Relaxed surfaces of CaMnO3 (Cmcm)

Miller indices refer to the conventional cell with roughly a = 3.0 Å, b = 9.8 Å, c = 7.0 Å. A slab's termination, or an adsorbate's site, needn't be the most stable one. Unless it was free, the lattice is the bulk crystal's, which may come from another functional.

A (130) slab (10 Ca, 10 Mn and 30 O atoms), relaxed in r2SCAN:
50
Lattice="6.5755 0 0 0 7.1461 0 0 0 24.7377" pbc="T T F"
Ca 1.901 1.787 7.543
O 4.187 1.787 7.523
O 6.403 0.33 7.838
O 6.403 3.243 7.838
Mn 4.656 0.062 8.137
Mn 4.656 3.511 8.137
Ca 0.885 5.36 8.233
O 2.707 3.856 8.31
O 5.074 5.36 8.251
O 2.707 6.863 8.31
Ca 6.52 1.787 9.713
O 2.221 1.787 9.795
O 4.551 0.344 9.927
O 4.551 3.229 9.927
Mn 2.625 3.587 10.187
Mn 2.625 7.132 10.187
O 0.793 3.928 10.462
O 0.793 6.791 10.462
O 3.143 5.36 10.574
Ca 5.478 5.36 10.617
Ca 4.515 1.787 11.906
O 0.256 1.787 11.976
O 2.589 0.339 12.118
O 2.589 3.234 12.118
Mn 0.71 0 12.369
Mn 0.71 3.573 12.369
O 5.407 3.912 12.619
O 5.407 6.807 12.619
O 1.164 5.36 12.762
Ca 3.48 5.36 12.832
Ca 2.517 1.787 14.121
O 4.853 1.787 14.163
O 0.627 0.355 14.276
O 0.627 3.218 14.276
Mn 5.37 0.014 14.551
Mn 5.37 3.559 14.551
O 3.444 3.917 14.811
O 3.444 6.802 14.811
O 5.774 5.36 14.943
Ca 1.475 5.36 15.024
O 5.288 0.283 16.428
O 5.288 3.29 16.428
Ca 0.534 1.787 16.505
O 2.921 1.787 16.486
Mn 3.339 3.635 16.6
Mn 3.339 7.084 16.6
O 1.592 3.903 16.9
O 1.592 6.817 16.9
O 3.808 5.36 17.214
Ca 6.094 5.36 17.194

A (131) slab (10 Ca, 10 Mn and 30 O atoms), relaxed in r2SCAN with the first 19 atoms held:
50
Lattice="6.5755 0 0 1.9552 7.4709 0 0 0 24.9249" pbc="T T F"
Mn 0.71 1.511 10.8
O 5.4 1.756 11.162
O 1.157 3.103 11.705
O 2.596 5.334 11.679
Ca 3.46 3.074 11.8
Mn 7.285 4.929 11.842
Ca 4.535 6.784 11.884
O 5.4 4.524 12.006
O 6.838 6.755 11.979
O 0.64 0.631 12.523
Mn 5.33 0.875 12.884
O 3.444 1.12 13.246
O 5.778 2.467 13.79
O 7.216 4.698 13.763
Ca 1.505 2.438 13.885
Mn 5.33 4.293 13.927
Ca 2.58 6.148 13.969
O 3.444 3.888 14.09
O 4.883 6.119 14.064
O 5.228 4.549 7.394
Ca 7.464 4.665 7.597
O 6.52 6.677 7.628
O 2.253 0.641 7.681
Ca 6.548 0.588 7.732
Mn 4.765 6.205 7.805
O 2.791 5.829 7.856
O 4.456 1.809 8.523
Mn 2.732 1.99 8.81
O 0.768 2.383 9.022
Ca 5.398 3.65 9.538
O 3.106 3.74 9.554
O 4.6 5.968 9.608
Mn 2.679 5.543 9.75
Ca 6.567 7.401 9.846
O 7.392 5.15 9.903
O 2.27 7.397 9.887
O 2.588 1.242 10.465
O 7.254 7.467 14.652
Mn 3.452 0.24 14.975
O 1.54 0.475 15.284
O 5.256 4.035 15.821
O 3.783 1.867 15.918
Mn 3.341 3.601 15.87
Ca 6.059 1.817 16.111
O 1.586 3.297 16.067
Ca 7.065 5.38 16.245
O 2.855 5.45 16.291
O 5.363 6.851 16.621
Mn 3.5 7.01 16.827
O 0.253 0.269 17.627

A (011) slab (8 Ca, 8 Mn and 24 O atoms, net moment 1.1 μB), relaxed in r2SCAN:
40
Lattice="2.9277 0 0 0 12.1193 0 0 0 25.8543" pbc="T T F"
O 0 9.398 7.526
O 1.464 7.066 7.704
O 0 0.715 8.053
Mn 0 7.95 8.504
Ca 1.464 10.794 8.459
Mn 1.464 1.809 8.589
O 0 3.119 8.653
Ca 1.464 5.049 8.782
O 1.464 8.728 9.594
O 0 6.353 9.816
O 1.464 1.408 10.365
O 0 11.153 10.396
O 1.464 4.563 11.092
Ca 0 8.865 11.425
Mn 1.464 11.868 11.412
Ca 0 2.762 11.527
Mn 0 5.79 11.551
O 1.464 6.947 12.004
O 0 0.549 12.415
O 1.464 10.362 12.469
O 1.464 2.882 13.44
O 0 5.188 13.386
O 0 8.604 13.85
Ca 1.464 0.669 14.327
Mn 1.464 9.76 14.304
Mn 0 3.682 14.442
Ca 1.464 6.686 14.429
O 0 10.988 14.762
O 0 2.023 15.49
O 1.464 4.398 15.458
O 1.464 9.198 16.038
O 0 6.823 16.26
Ca 0 10.501 17.072
O 1.464 0.312 17.201
Mn 0 1.622 17.266
Ca 0 4.757 17.395
Mn 1.464 7.6 17.35
O 1.464 2.716 17.801
O 0 8.484 18.15
O 1.464 6.152 18.329

A (152) slab (14 Ca, 14 Mn and 42 O atoms), relaxed in r2SCAN:
70
Lattice="8.7842 0 0 3.9465 7.8707 0 0 0 24.5524" pbc="T T F"
O 4.981 2.342 7.529
Ca 9.627 3.161 7.525
O 7.431 3.793 7.567
O 3.065 5.033 7.631
O 5.548 7.515 7.805
Mn 6.652 1.999 8.024
Ca 3.856 0.43 8.057
O 8.502 1.431 8.113
Mn 4.425 6.051 8.073
O 6.148 0.274 8.331
O 5.442 4.987 9.023
Ca 10.274 5.931 9.011
O 7.947 6.279 9.011
O 2.116 2.11 9.147
Mn 0.915 0.628 9.269
Mn 7.318 4.532 9.252
O 3.684 6.963 9.423
Ca 4.199 3.121 9.501
O 9.098 4.001 9.527
O 6.589 2.746 9.687
Ca 6.833 0.466 10.539
O 4.449 0.91 10.477
O 5.979 7.51 10.498
O 2.605 4.594 10.719
O 8.994 1.588 10.82
Mn 10.195 3.081 10.773
Mn 7.75 6.997 10.806
O 7.122 5.2 11.123
O 9.551 6.479 11.121
Ca 4.764 5.609 11.167
O 2.524 2.13 11.939
O 4.963 3.382 11.937
Ca 7.326 2.939 11.987
Mn 4.306 1.604 12.276
O 9.476 4.015 12.28
Mn 10.672 5.539 12.276
O 11.867 7.063 12.273
Ca 1.287 0.269 12.565
O 6.089 1.077 12.613
O 7.597 7.696 12.616
O 3.009 4.599 13.432
Ca 7.795 5.469 13.385
O 5.437 5.878 13.429
O 8.403 1.619 13.733
Mn 4.809 4.081 13.747
Mn 7.202 0.126 13.779
O 9.954 6.484 13.834
Ca 1.78 2.742 14.013
O 4.164 2.297 14.076
O 6.58 3.568 14.054
O 2.023 0.461 14.865
O 12.246 7.077 15.025
Ca 4.413 0.086 15.052
O 8.875 4.115 15.13
Mn 7.698 2.579 15.283
Mn 5.241 6.547 15.3
O 6.497 1.098 15.405
O 4.612 4.799 15.541
Ca 11.069 5.147 15.541
O 7.117 6.091 15.53
O 2.465 2.934 16.222
O 8.895 1.777 16.44
Mn 1.961 1.208 16.528
Ca 4.757 2.777 16.495
Mn 8.135 5.027 16.48
O 7.011 3.563 16.747
O 9.494 6.045 16.921
Ca 7.77 0.046 17.027
O 3.632 0.866 17.023
O 5.128 7.285 16.986
